Relaxed structures: Fm-3m NaCl(100) on P21 Te2O5(100)

7 cells of NaCl(100) on 3 of Te2O5(100), with [01-3] along [011]; the film is strained by +4.7% and −1.8% in the plane and −0.3% along its normal. The learned potential PET-MAD placed the film on the substrate, for up to three pairs of terminations. DFT then relaxed up to 6 Å on each side of the interface, with the rest of the substrate held and the rest of the film rigid, and the same atoms of each slab alone.

The interface (49 Cl, 49 Na, 120 O and 48 Te atoms), relaxed in r2SCAN+rVV10:
266
Lattice="4.6808 7.9026 0 -9.3615 7.9026 0 0 0 53.76" pbc="T T F"
O -2.385 4.751 6.773
O 2.295 4.751 6.773
O -2.385 12.654 6.773
O 0.811 2.86 8.035
O -3.87 10.763 8.035
O 0.811 10.763 8.035
Te -2.836 4.409 8.464
Te 1.845 4.409 8.464
Te -2.835 12.311 8.464
O -6.616 6.081 9.006
O -1.935 6.081 9.006
O 2.746 6.081 9.006
Te -0.061 1.364 9.07
Te -4.742 9.267 9.07
Te -0.061 9.267 9.07
O -7.768 8.374 9.174
O -3.087 8.374 9.174
O 1.593 8.374 9.174
O -1.648 3.404 9.6
O -6.329 11.306 9.6
O -1.648 11.306 9.6
O -4.064 5 9.88
O 0.617 5 9.88
O -4.064 12.902 9.88
O 0.459 2.379 10.647
Te -7.077 7.048 10.596
Te -2.396 7.048 10.596
Te 2.284 7.048 10.596
O -5.451 7.997 10.599
O -0.77 7.997 10.599
O 3.911 7.997 10.599
O -4.222 10.282 10.647
O 0.459 10.282 10.647
Te -0.511 3.946 11.156
Te -5.192 11.849 11.156
Te -0.511 11.849 11.156
O -6.063 5.524 11.617
O -1.383 5.524 11.617
O -6.063 13.427 11.617
O -1.602 2.778 12.243
O -6.283 10.681 12.243
O -1.602 10.681 12.243
O -3.925 4.254 12.564
O 0.756 4.254 12.564
O -3.925 12.156 12.564
O -8.377 9.383 13.242
O -3.696 9.383 13.242
O 0.985 9.383 13.242
Te -2.845 3.074 13.681
Te -7.526 10.977 13.681
Te -2.845 10.977 13.681
O -1.902 4.661 14.182
O -6.583 12.563 14.182
O -1.902 12.563 14.182
Te -4.672 7.883 14.266
Te 0.009 7.883 14.266
Te -4.672 15.786 14.266
O -7.709 6.994 14.352
O -3.029 6.994 14.352
O 1.652 6.994 14.352
O -1.616 2.071 14.822
O -6.297 9.974 14.822
O -1.616 9.974 14.822
O -3.957 3.552 15.212
O 0.724 3.552 15.212
O -3.957 11.454 15.212
O -5.369 6.532 15.682
O -0.688 6.532 15.682
O -5.369 14.434 15.682
Te -2.331 5.642 15.768
Te 2.35 5.642 15.768
Te -2.331 13.545 15.768
O 0.438 0.962 15.852
O -4.243 8.865 15.852
O 0.438 8.865 15.852
Te -0.505 2.549 16.353
Te -5.186 10.452 16.353
Te -0.505 10.452 16.353
O -1.356 4.142 16.792
O -6.036 12.045 16.792
O -1.356 12.045 16.792
O -1.63 1.407 17.418
O -6.311 9.309 17.418
O -1.63 9.309 17.418
O 0.71 2.811 17.799
O -3.97 10.713 17.799
O 0.71 10.713 17.799
O -8.377 7.978 18.426
O -3.696 7.978 18.426
O 0.985 7.978 18.426
Te -7.526 9.571 18.864
Te -2.845 9.571 18.864
Te 1.836 9.571 18.864
O -1.902 3.255 19.366
Te -4.672 6.478 19.45
Te 0.009 6.478 19.45
O -6.583 11.158 19.366
O -1.902 11.158 19.366
Te -4.672 14.38 19.45
O -3.029 5.588 19.535
O 1.652 5.588 19.535
O -3.029 13.491 19.535
O -6.297 8.568 20.006
O -1.616 8.568 20.006
O 3.064 8.568 20.006
O 0.724 2.146 20.395
O -3.957 10.049 20.395
O 0.724 10.049 20.395
O -5.369 5.126 20.866
O -0.688 5.126 20.866
O -5.369 13.029 20.866
Te -2.331 4.237 20.951
Te 2.349 4.237 20.951
O -4.242 7.459 21.035
O 0.438 7.459 21.035
Te -2.331 12.139 20.951
O -4.243 15.362 21.035
Te -0.505 1.143 21.537
Te -5.186 9.046 21.537
Te -0.505 9.046 21.537
O -1.356 2.736 21.975
O -6.036 10.639 21.975
O -1.356 10.639 21.975
O -6.283 7.891 22.644
O -1.597 7.893 22.648
O 3.079 7.891 22.645
O 0.726 1.431 22.968
O -3.947 9.338 22.962
O 0.732 9.337 22.965
O -3.727 6.62 23.635
O 0.939 6.62 23.64
O -3.738 14.515 23.637
Te -7.538 8.186 24.06
Te -2.85 8.196 24.062
Te 1.828 8.19 24.062
O -1.914 1.861 24.578
Te -4.727 5.074 24.641
Te -0.062 5.077 24.648
O -6.606 9.77 24.56
O -1.908 9.769 24.578
Te -4.737 12.975 24.65
O -3.083 4.179 24.679
O 1.585 4.184 24.665
O -3.095 12.074 24.665
O -6.406 7.156 25.319
O -1.733 7.171 25.342
O 2.953 7.152 25.33
O -8.696 8.723 25.576
O 0.667 8.744 25.571
O -4.019 8.753 25.558
O -0.72 3.707 26.026
O -5.42 11.619 26.03
O -0.73 11.625 26.03
Te -7.087 10.764 26.149
Te -2.384 2.856 26.173
O -4.335 6.046 26.236
O 0.332 6.039 26.25
Te -2.395 10.774 26.161
O -4.321 13.931 26.255
Te 4.206 7.732 26.746
Te -5.151 7.757 26.722
Te -0.468 7.759 26.744
O -1.536 1.336 27.193
O -6.248 9.232 27.163
O -1.542 9.25 27.204
O -4.326 7.621 28.291
O 0.376 7.661 28.304
O -9.06 7.65 28.361
Cl -0.238 3.89 30.05
Cl -5.658 5.004 30.107
Cl -4.195 10.774 30.094
Na -0.86 1.052 30.173
Na -3.621 13.664 30.215
Cl 3.022 6.072 30.256
Na 0.413 6.671 30.343
Cl 1.198 9.754 30.269
Na -1.525 10.061 30.266
Na -2.939 4.564 30.373
Cl -2.223 7.279 30.356
Na -4.866 7.939 30.43
Cl -7.476 8.542 30.419
Na -6.894 11.263 30.406
Cl -0.899 1.098 33.021
Na -0.245 3.894 32.99
Na -5.604 5.038 32.985
Na 3.108 6.192 33.044
Na 1.118 9.579 33.032
Cl -1.567 10.135 33.038
Na -4.226 10.736 32.995
Cl -3.581 13.53 33.023
Cl -2.912 4.508 33.076
Cl 0.436 6.733 33.068
Na -2.229 7.32 33.096
Cl -4.903 7.885 33.104
Na -7.592 8.436 33.116
Cl -6.916 11.271 33.09
Na -0.901 1.106 35.829
Cl -0.232 3.928 35.829
Na -2.907 4.492 35.829
Cl -5.582 5.057 35.829
Cl 3.111 6.186 35.829
Na 0.437 6.75 35.829
Cl -2.238 7.315 35.829
Na -4.913 7.879 35.829
Cl -7.588 8.444 35.829
Cl 1.105 9.573 35.829
Na -1.569 10.137 35.829
Cl -4.244 10.702 35.829
Na -6.919 11.266 35.829
Na -3.576 13.524 35.829
Cl -0.901 1.106 38.597
Na -0.232 3.928 38.597
Cl -2.907 4.492 38.597
Na -5.582 5.057 38.597
Na 3.111 6.186 38.597
Cl 0.437 6.75 38.597
Na -2.238 7.315 38.597
Cl -4.913 7.879 38.597
Na -7.588 8.444 38.597
Na 1.105 9.573 38.597
Cl -1.569 10.137 38.597
Na -4.244 10.702 38.597
Cl -6.919 11.266 38.597
Cl -3.576 13.524 38.597
Na -0.901 1.106 41.365
Cl -0.232 3.928 41.365
Na -2.907 4.492 41.365
Cl -5.582 5.057 41.365
Cl 3.111 6.186 41.365
Na 0.437 6.75 41.365
Cl -2.238 7.315 41.365
Na -4.913 7.879 41.365
Cl -7.588 8.444 41.365
Cl 1.105 9.573 41.365
Na -1.569 10.137 41.365
Cl -4.244 10.702 41.365
Na -6.919 11.266 41.365
Na -3.576 13.524 41.365
Cl -0.898 1.102 44.121
Cl -2.904 4.489 44.121
Cl 0.44 6.747 44.121
Cl -4.91 7.876 44.121
Cl -1.566 10.133 44.121
Cl -6.916 11.262 44.121
Cl -3.572 13.52 44.121
Na -0.22 3.936 44.151
Na -5.57 5.065 44.151
Na 3.123 6.194 44.151
Na -2.226 7.323 44.151
Na -7.576 8.452 44.151
Na 1.117 9.581 44.151
Na -4.232 10.709 44.151
Na -0.896 1.107 46.847
Na -2.902 4.494 46.847
Na 0.441 6.751 46.847
Na -4.909 7.88 46.847
Na -1.565 10.138 46.847
Na -6.915 11.267 46.847
Na -3.571 13.525 46.847
Cl -0.229 3.925 46.952
Cl -5.578 5.054 46.952
Cl 3.115 6.183 46.952
Cl -2.235 7.312 46.952
Cl -7.584 8.441 46.952
Cl 1.108 9.57 46.952
Cl -4.241 10.699 46.952

The strained slab of Fm-3m NaCl(100) alone (49 Cl and 49 Na atoms), relaxed in r2SCAN+rVV10:
98
Lattice="4.6808 7.9026 0 -9.3615 7.9026 0 0 0 30.24" pbc="T T F"
Cl -0.248 3.923 6.772
Cl -5.597 5.049 6.765
Cl 3.097 6.181 6.769
Cl -2.255 7.309 6.767
Cl -7.602 8.441 6.766
Cl 1.091 9.563 6.766
Cl -4.259 10.699 6.768
Na -0.918 1.099 6.873
Na -2.923 4.49 6.873
Na 0.42 6.745 6.876
Na -4.925 7.882 6.875
Na -1.581 10.134 6.873
Na -6.933 11.264 6.873
Na -3.59 13.522 6.875
Cl -0.919 1.098 9.596
Na -0.243 3.919 9.56
Cl -2.926 4.484 9.594
Na -5.593 5.05 9.557
Na 3.096 6.178 9.56
Cl 0.419 6.743 9.597
Na -2.256 7.308 9.558
Cl -4.928 7.875 9.595
Na -7.607 8.432 9.556
Na 1.09 9.565 9.562
Cl -1.585 10.13 9.594
Na -4.254 10.7 9.564
Cl -6.932 11.261 9.595
Cl -3.586 13.526 9.595
Na -0.915 1.101 12.352
Cl -0.247 3.923 12.352
Na -2.921 4.488 12.352
Cl -5.596 5.052 12.352
Cl 3.097 6.181 12.352
Na 0.422 6.746 12.352
Cl -2.253 7.31 12.352
Na -4.927 7.875 12.352
Cl -7.602 8.439 12.352
Cl 1.091 9.568 12.352
Na -1.584 10.133 12.352
Cl -4.259 10.697 12.352
Na -6.934 11.261 12.352
Na -3.59 13.519 12.352
Cl -0.915 1.101 15.12
Na -0.247 3.923 15.12
Cl -2.921 4.488 15.12
Na -5.596 5.052 15.12
Na 3.097 6.181 15.12
Cl 0.422 6.746 15.12
Na -2.253 7.31 15.12
Cl -4.927 7.875 15.12
Na -7.602 8.439 15.12
Na 1.091 9.568 15.12
Cl -1.584 10.133 15.12
Na -4.259 10.697 15.12
Cl -6.934 11.261 15.12
Cl -3.59 13.519 15.12
Na -0.915 1.101 17.887
Cl -0.247 3.923 17.887
Na -2.921 4.488 17.887
Cl -5.596 5.052 17.887
Cl 3.097 6.181 17.887
Na 0.422 6.746 17.887
Cl -2.253 7.31 17.887
Na -4.927 7.875 17.887
Cl -7.602 8.439 17.887
Cl 1.091 9.568 17.887
Na -1.584 10.133 17.887
Cl -4.259 10.697 17.887
Na -6.934 11.261 17.887
Na -3.59 13.519 17.887
Cl -0.912 1.097 20.644
Cl -2.918 4.484 20.644
Cl 0.425 6.742 20.644
Cl -4.924 7.871 20.644
Cl -1.581 10.129 20.644
Cl -6.931 11.258 20.644
Cl -3.587 13.516 20.644
Na -0.235 3.931 20.674
Na -5.584 5.06 20.674
Na 3.109 6.189 20.674
Na -2.241 7.318 20.674
Na -7.59 8.447 20.674
Na 1.103 9.576 20.674
Na -4.247 10.705 20.674
Na -0.911 1.102 23.369
Na -2.917 4.489 23.369
Na 0.426 6.747 23.369
Na -4.923 7.876 23.369
Na -1.58 10.133 23.369
Na -6.929 11.262 23.369
Na -3.586 13.52 23.369
Cl -0.243 3.921 23.475
Cl -5.593 5.05 23.475
Cl 3.1 6.179 23.475
Cl -2.25 7.308 23.475
Cl -7.599 8.437 23.475
Cl 1.094 9.566 23.475
Cl -4.256 10.694 23.475

The interface (49 Cl, 49 Na, 120 O and 48 Te atoms), relaxed in r2SCAN+rVV10:
266
Lattice="4.6808 7.9026 0 -9.3615 7.9026 0 0 0 53.76" pbc="T T F"
O -2.977 5.208 6.958
O 1.704 5.208 6.958
O -2.977 13.111 6.958
O 0.928 2.917 8.15
O -3.753 10.819 8.15
O 0.927 10.819 8.15
Te -2.884 4.562 8.617
Te 1.797 4.562 8.617
Te -2.884 12.464 8.617
Te 0.091 1.402 9.171
O -6.532 6.149 9.174
O -1.852 6.149 9.174
O 2.829 6.149 9.174
Te -4.59 9.305 9.171
Te 0.091 9.305 9.171
O -7.582 8.504 9.338
O -2.901 8.504 9.338
O 1.78 8.504 9.338
O -1.59 3.527 9.64
O -6.271 11.43 9.64
O -1.591 11.43 9.64
O -4.031 5.089 10.079
O 0.65 5.089 10.079
O -4.031 12.991 10.079
O -5.264 8.008 10.712
O -0.583 8.008 10.712
O 4.097 8.008 10.712
O 0.486 2.457 10.753
Te -6.937 7.148 10.756
Te -2.256 7.148 10.756
Te 2.425 7.148 10.756
O -4.194 10.359 10.753
O 0.486 10.359 10.753
Te -0.515 3.996 11.271
Te -5.196 11.899 11.271
Te -0.515 11.899 11.271
O -6.058 5.565 11.782
O -1.377 5.565 11.782
O -6.058 13.467 11.782
O -1.627 2.798 12.311
O -6.308 10.7 12.311
O -1.627 10.7 12.311
O -3.948 4.26 12.704
O 0.733 4.26 12.704
O -3.948 12.162 12.704
O -8.377 9.383 13.345
O -3.696 9.383 13.345
O 0.985 9.383 13.345
Te -2.845 3.074 13.783
Te -7.526 10.977 13.783
Te -2.845 10.977 13.783
O -1.902 4.661 14.285
O -6.583 12.563 14.285
O -1.902 12.563 14.285
Te -4.672 7.883 14.369
Te 0.009 7.883 14.369
Te -4.672 15.786 14.369
O -7.709 6.994 14.454
O -3.029 6.994 14.454
O 1.652 6.994 14.454
O -1.616 2.071 14.925
O -6.297 9.974 14.925
O -1.616 9.974 14.925
O -3.957 3.552 15.314
O 0.724 3.552 15.314
O -3.957 11.454 15.314
O -5.369 6.532 15.785
O -0.688 6.532 15.785
O -5.369 14.434 15.785
Te -2.331 5.642 15.87
Te 2.35 5.642 15.87
Te -2.331 13.545 15.87
O 0.438 0.962 15.954
O -4.243 8.865 15.954
O 0.438 8.865 15.954
Te -0.505 2.549 16.456
Te -5.186 10.452 16.456
Te -0.505 10.452 16.456
O -1.356 4.142 16.894
O -6.036 12.045 16.894
O -1.356 12.045 16.894
O -1.63 1.407 17.521
O -6.311 9.309 17.521
O -1.63 9.309 17.521
O 0.71 2.811 17.901
O -3.97 10.713 17.901
O 0.71 10.713 17.901
O -8.377 7.978 18.528
O -3.696 7.978 18.528
O 0.985 7.978 18.528
Te -7.526 9.571 18.967
Te -2.845 9.571 18.967
Te 1.836 9.571 18.967
O -1.902 3.255 19.468
O -6.583 11.158 19.468
O -1.902 11.158 19.468
O -3.029 5.588 19.637
O 1.652 5.588 19.637
Te -4.672 6.478 19.552
Te 0.009 6.478 19.552
O -3.029 13.491 19.637
Te -4.672 14.38 19.552
O -6.297 8.568 20.108
O -1.616 8.568 20.108
O 3.064 8.568 20.108
O 0.724 2.146 20.497
O -3.957 10.049 20.497
O 0.724 10.049 20.497
O -5.369 5.126 20.968
O -0.688 5.126 20.968
O -5.369 13.029 20.968
Te -2.331 4.237 21.054
Te 2.349 4.237 21.054
O -4.242 7.459 21.137
O 0.438 7.459 21.137
Te -2.331 12.139 21.054
O -4.243 15.362 21.137
Te -0.505 1.143 21.639
Te -5.186 9.046 21.639
Te -0.505 9.046 21.639
O -1.356 2.736 22.078
O -6.036 10.639 22.078
O -1.356 10.639 22.078
O -6.334 7.877 22.658
O -1.641 7.885 22.671
O 3.033 7.899 22.697
O 0.685 1.399 23.125
O -3.997 9.286 23.13
O 0.689 9.305 23.141
O -3.675 6.517 23.634
O -3.739 14.443 23.612
O 0.962 6.555 23.673
Te -7.542 8.096 24.117
Te -2.843 8.101 24.139
Te 1.827 8.122 24.169
O -6.562 9.641 24.639
Te -4.473 12.801 24.621
O -1.849 1.731 24.732
Te -4.416 4.873 24.665
Te 0.205 4.936 24.724
O -1.872 9.648 24.667
O -2.763 12.058 24.705
O 1.917 4.175 24.79
O -2.709 4.147 24.855
O -6.32 6.982 25.18
O -1.609 7.036 25.236
O 3.041 6.999 25.253
O -8.58 8.491 25.763
O -3.917 8.505 25.757
O 0.771 8.547 25.822
O -5.083 11.389 26.01
O -0.364 3.481 26.097
O -0.417 11.407 26.054
O -4.139 5.926 26.227
Te -6.799 10.68 26.241
O -4.125 13.793 26.218
O 0.535 5.956 26.297
Te -2.147 10.721 26.252
Te -2.068 2.761 26.359
Te -5.262 7.444 26.689
Te 4.15 7.421 26.741
Te -0.585 7.504 26.776
O -6.035 9.094 27.194
O -1.278 1.17 27.313
O -1.428 9.144 27.263
O -5.858 6.571 28.122
O -1.321 6.59 28.119
O 3.536 6.536 28.179
Cl -1.232 3.185 29.84
Cl 0.355 8.805 29.829
Cl -1.931 11.947 29.795
Na 2.932 8.127 29.939
Na -4.573 12.886 29.905
Cl -8.414 7.848 30.035
Na -2.422 9.207 30.02
Na -3.912 3.795 30.08
Na -0.571 5.9 30.128
Cl -5.11 10.022 30.052
Na 1.507 2.601 30.201
Cl 2.042 5.245 30.157
Cl -3.265 6.514 30.249
Na -5.819 7.281 30.233
Na -1.856 12.148 32.741
Na -1.182 3.14 32.77
Cl -3.862 3.679 32.818
Na -8.519 7.678 32.839
Cl 2.861 8.234 32.78
Na 0.205 8.775 32.779
Cl -2.459 9.35 32.815
Na -5.137 9.981 32.806
Cl -4.49 12.793 32.783
Cl 1.501 2.576 32.887
Na 2.184 5.407 32.856
Cl -0.501 5.968 32.862
Na -3.179 6.537 32.906
Cl -5.864 7.089 32.896
Na 1.514 2.585 35.606
Cl -1.161 3.149 35.606
Na -3.836 3.714 35.606
Cl 2.182 5.407 35.606
Na -0.492 5.972 35.606
Cl -3.167 6.536 35.606
Na -5.842 7.101 35.606
Cl -8.517 7.665 35.606
Na 2.851 8.23 35.606
Cl 0.176 8.794 35.606
Na -2.498 9.358 35.606
Cl -5.173 9.923 35.606
Cl -1.83 12.181 35.606
Na -4.504 12.745 35.606
Cl 1.514 2.585 38.374
Na -1.161 3.149 38.374
Cl -3.836 3.714 38.374
Na 2.182 5.407 38.374
Cl -0.492 5.972 38.374
Na -3.167 6.536 38.374
Cl -5.842 7.101 38.374
Na -8.517 7.665 38.374
Cl 2.851 8.23 38.374
Na 0.176 8.794 38.374
Cl -2.498 9.358 38.374
Na -5.173 9.923 38.374
Na -1.83 12.181 38.374
Cl -4.504 12.745 38.374
Na 1.514 2.585 41.141
Cl -1.161 3.149 41.141
Na -3.836 3.714 41.141
Cl 2.182 5.407 41.141
Na -0.492 5.972 41.141
Cl -3.167 6.536 41.141
Na -5.842 7.101 41.141
Cl -8.517 7.665 41.141
Na 2.851 8.23 41.141
Cl 0.176 8.794 41.141
Na -2.498 9.358 41.141
Cl -5.173 9.923 41.141
Cl -1.83 12.181 41.141
Na -4.504 12.745 41.141
Cl 1.517 2.581 43.898
Na -1.149 3.157 43.928
Cl -3.833 3.71 43.898
Na 2.194 5.415 43.928
Cl -0.489 5.968 43.898
Na -3.155 6.544 43.928
Cl -5.839 7.097 43.898
Na -8.505 7.673 43.928
Cl 2.854 8.226 43.898
Na 0.188 8.802 43.928
Cl -2.495 9.355 43.898
Na -5.161 9.931 43.928
Na -1.818 12.189 43.928
Cl -4.501 12.742 43.898
Na 1.518 2.586 46.623
Na -3.831 3.715 46.623
Na -0.488 5.973 46.623
Na -5.837 7.102 46.623
Na 2.855 8.231 46.623
Na -2.494 9.36 46.623
Na -4.5 12.746 46.623
Cl -1.158 3.147 46.729
Cl 2.186 5.405 46.729
Cl -3.164 6.534 46.729
Cl -8.513 7.663 46.729
Cl 0.18 8.792 46.729
Cl -5.17 9.921 46.729
Cl -1.827 12.178 46.729
